Relaxed surfaces of TlTiSbO6 (P312)

Miller indices refer to the conventional cell with roughly a = 5.2 Å, c = 4.7 Å. A slab's termination, or an adsorbate's site, needn't be the most stable one. Unless it was free, the lattice is the bulk crystal's, which may come from another functional.

A (0001) slab (36 O, 6 Sb, 6 Ti and 6 Tl atoms), relaxed in r2SCAN:
54
Lattice="5.2089 0 0 0 9.0221 0 0 0 28.7975" pbc="T T F"
Tl 0.029 0.049 8.297
O 4.127 1.788 8.46
O 4.214 7.266 8.497
O 2.094 9.01 8.481
O 1.521 2.714 8.579
O 4.576 4.519 8.588
O 1.626 6.313 8.592
Ti 0.007 3.125 9.521
Sb 2.572 1.546 9.715
Sb 0.031 5.983 9.656
Ti 2.581 7.407 9.683
O 3.411 9.019 10.609
O 0.842 1.471 10.656
O 3.551 2.891 10.729
O 0.773 4.504 10.747
O 3.567 6.143 10.722
O 0.897 7.483 10.683
Tl 2.62 4.472 12.025
Tl 5.187 0.027 12.096
O 1.629 2.851 13.347
O 4.489 4.492 13.323
O 1.687 6.147 13.312
O 4.265 7.398 13.321
O 1.917 9.012 13.347
O 4.246 1.659 13.363
Sb 2.591 1.5 14.436
Ti 5.207 3.005 14.399
Sb 0.014 6.011 14.361
Ti 2.606 7.516 14.398
O 3.567 6.17 15.434
O 0.917 1.636 15.486
O 3.548 2.887 15.477
O 0.688 4.5 15.45
O 0.975 7.362 15.45
O 3.324 9.003 15.474
Tl 2.626 4.538 16.701
Tl 5.193 8.983 16.773
O 4.246 1.632 18.075
O 1.707 2.972 18.114
O 1.762 5.982 18.142
O 4.263 7.402 18.069
O 1.831 9.015 18.051
O 4.402 4.508 18.189
Sb 2.573 1.472 19.142
Ti 0.024 2.896 19.115
Sb 0.032 6.057 19.083
Ti 2.598 7.637 19.276
O 3.238 0.008 20.209
O 0.978 1.802 20.206
O 1.084 7.225 20.218
O 3.599 2.755 20.301
O 0.511 4.499 20.316
O 3.686 6.299 20.338
Tl 2.576 4.56 20.501

A (0001) slab (18 O, 3 Sb, 3 Ti and 3 Tl atoms), relaxed in r2SCAN with the first 9 atoms held:
27
Lattice="5.2089 0 0 -2.6045 4.511 0 0 0 27.5071" pbc="T T F"
O -0.936 1.644 12.049
O 1.648 2.878 12.049
O -0.712 4.499 12.049
Sb 2.604 1.504 13.108
Ti 0 3.007 13.108
O 0.936 1.644 14.167
O -1.648 2.878 14.167
O 0.712 4.499 14.167
Tl 0 0 15.458
O -0.954 1.656 7.4
O 1.648 2.857 7.4
O -0.694 4.509 7.4
Ti 0 3.007 8.216
Sb 2.604 1.504 8.432
O 0.932 1.635 9.5
O -1.654 2.886 9.5
O 0.722 4.5 9.5
Tl 0 0 10.702
O -0.924 1.618 16.784
O 1.665 2.902 16.784
O -0.741 4.502 16.784
Sb 2.604 1.504 17.821
Ti 0 3.007 17.851
O 0.993 1.748 18.938
O -1.587 2.777 18.938
O 0.594 4.497 18.938
Tl 0 0 20.194

A (10-11) slab (24 O, 4 Sb, 4 Ti and 4 Tl atoms), relaxed in r2SCAN with the first 15 atoms held:
36
Lattice="5.2089 0 0 2.6045 6.514 0 0 0 26.82" pbc="T T F"
O 3.317 5.841 10.902
Ti 2.604 4.044 11.245
O 1.669 2.336 11.495
Tl 2.604 0.266 11.787
O 6.165 4.718 12.071
Sb 5.209 3.002 12.33
O 4.496 1.189 12.689
O 3.54 3.864 12.961
O 1.648 0.066 13.859
O 5.921 2.717 14.156
Ti 5.209 0.92 14.499
O 6.878 5.726 14.749
Tl 2.604 3.656 15.041
O 3.561 1.595 15.326
Sb 5.209 6.392 15.584
O 6.784 6.209 7.414
O 3.523 2.401 7.693
Ti 2.864 0.825 8.136
O 4.366 5.431 8.221
Tl 5.201 3.396 8.589
O 1.028 1.313 8.651
Sb 2.696 6.073 8.979
O 1.913 4.268 9.437
O 3.667 0.499 9.808
O 4.239 3.178 10.645
O 4.438 4.647 16.086
O 0.963 0.786 16.21
O 1.512 3.478 17.039
O 5.934 6.197 17.475
Ti 5.142 4.482 17.965
Tl 5.264 0.6 18.22
O 4.217 2.623 18.263
Sb 2.416 3.184 18.704
O 3.452 4.964 18.727
O 1.743 1.487 19.286
O 6.185 4.247 19.465

A (10-12) slab (30 O, 5 Sb, 5 Ti and 5 Tl atoms), relaxed in r2SCAN with the first 17 atoms held:
45
Lattice="5.2089 0 0 0 10.1725 0 0 0 24.9142" pbc="T T F"
O 3.54 9.205 10.547
O 4.273 4.225 10.753
Ti 0 5.923 11.062
O 0.712 7.736 11.313
O 1.892 2.756 11.518
Sb 2.604 4.59 11.757
O 3.561 6.298 12.061
O 4.253 1.319 12.266
Tl 2.604 8.342 12.452
O 0.936 5.204 12.631
O 1.669 0.224 12.836
Ti 2.604 1.923 13.146
O 3.317 3.735 13.396
O 4.496 8.928 13.602
Sb 0 0.589 13.841
O 0.956 2.298 14.145
O 1.648 7.491 14.35
O 2.277 0.961 7.216
O 3.004 4.336 7.455
Sb 2.342 2.662 8.089
O 4.182 9.164 8.076
Tl 2.616 6.229 8.476
O 1.67 8.16 8.529
O 0.587 2.996 8.607
Ti 2.688 9.954 8.72
O 4.601 6.7 9.343
O 3.312 1.626 9.39
Sb 5.199 8.598 9.662
O 1.007 0.08 9.765
O 1.637 5.26 10.175
Tl 0.008 2.089 10.5
Tl 5.198 4.406 14.501
O 3.538 1.235 14.667
O 4.206 6.471 15.035
Ti 0.037 8.075 15.29
O 1.856 4.88 15.547
O 0.623 9.972 15.538
Sb 2.549 6.726 16.084
O 4.369 3.545 16.256
O 3.493 8.542 16.357
Tl 2.619 0.317 16.549
O 0.938 7.513 16.798
Ti 2.809 3.87 16.891
O 2.209 2.158 17.385
O 3.019 5.611 17.621

A (11-22) slab (36 O, 6 Sb, 6 Ti and 6 Tl atoms), relaxed in r2SCAN:
54
Lattice="7.0153 0 0 0 9.0221 0 0 0 24.0412" pbc="T T F"
O 5.519 0.041 7.199
O 5.242 6.384 7.472
O 5.23 2.711 7.56
O 1.021 8.983 7.559
O 1.08 2.8 7.704
Sb 6.748 1.494 7.824
O 0.998 6.123 7.839
Ti 6.808 7.359 7.827
Tl 3.366 0.033 7.887
O 3.48 4.516 9.014
Tl 1.202 4.445 9.216
O 3.262 7.38 9.232
O 3.28 1.696 9.259
Ti 4.716 3.06 9.277
Sb 4.719 6.043 9.31
O 6.174 7.446 9.598
O 6.145 1.56 9.667
O 5.944 4.522 9.654
O 1.578 0.008 10.785
O 1.385 2.912 10.995
O 1.41 6.15 10.979
Sb 2.812 1.515 11.189
O 4.207 6.186 11.224
Ti 2.782 7.514 11.206
Tl 6.319 0.003 11.272
O 4.218 2.888 11.265
O 4.039 9.009 11.445
O 6.618 4.498 12.597
O 6.45 1.675 12.817
Ti 0.86 3.003 12.836
Tl 4.338 4.514 12.769
O 6.439 7.399 12.777
Sb 0.83 6.026 12.852
O 2.256 7.423 13.046
O 2.232 1.638 13.062
O 2.063 4.519 13.257
O 4.713 0.011 14.387
O 4.483 2.935 14.443
O 4.512 6.071 14.374
Sb 5.938 1.532 14.731
O 0.379 2.869 14.81
O 0.362 6.207 14.782
Ti 5.941 7.571 14.764
Tl 2.44 8.956 14.826
O 0.161 0.004 15.027
O 2.644 1.612 16.202
Ti 3.849 2.848 16.214
Tl 0.276 4.544 16.154
Sb 3.909 6.005 16.217
O 2.562 7.311 16.337
O 2.621 4.472 16.482
O 5.427 7.222 16.481
O 5.415 1.873 16.569
O 5.138 4.552 16.842
